Relaxed crystal structures

DyNiSn4 (Cmmm), relaxed in r2SCAN:
{"group": "Cmmm", "cell": {"a": 4.373, "b": 28.715, "c": 4.414}, "sites": [["Dy", "4i", 0, 0.309, 0], ["Ni", "4j", 0, 0.0513, 0.5], ["Sn", "2a", 0, 0, 0], ["Sn", "2c", 0.5, 0, 0.5], ["Sn", "4i", 0, 0.1073, 0], ["Sn", "4j", 0, 0.2156, 0.5], ["Sn", "4j", 0, 0.3923, 0.5]]}

NiRhTe4 (C2/m), relaxed in r2SCAN:
{"group": "C2/m", "cell": {"a": 12.863, "b": 3.923, "c": 6.816, "beta": 122.26}, "sites": [["Ni", "2a", 0, 0, 0], ["Rh", "2d", 0, 0.5, 0.5], ["Te", "4i", 0.1222, 0, 0.4508], ["Te", "4i", 0.382, 0, 0.0427]]}

NiOsSb4 (P21), relaxed in r2SCAN:
{"group": "P2_1", "cell": {"a": 6.703, "b": 6.547, "c": 6.645, "beta": 116.88}, "sites": [["Ni", "2a", 0.0384, 0, 0.7756], ["Os", "2a", 0.4686, 0.0007, 0.2329], ["Sb", "2a", 0.9198, 0.3613, 0.843], ["Sb", "2a", 0.115, 0.6384, 0.639], ["Sb", "2a", 0.3762, 0.3652, 0.3442], ["Sb", "2a", 0.5731, 0.6402, 0.1489]]}

NiPtSn4 (P4/mmm), relaxed in r2SCAN:
{"group": "P4/mmm", "cell": {"a": 4.49, "c": 6.383}, "sites": [["Pt", "1a", 0, 0, 0], ["Ni", "1d", 0.5, 0.5, 0.5], ["Sn", "4i", 0, 0.5, 0.2589]]}
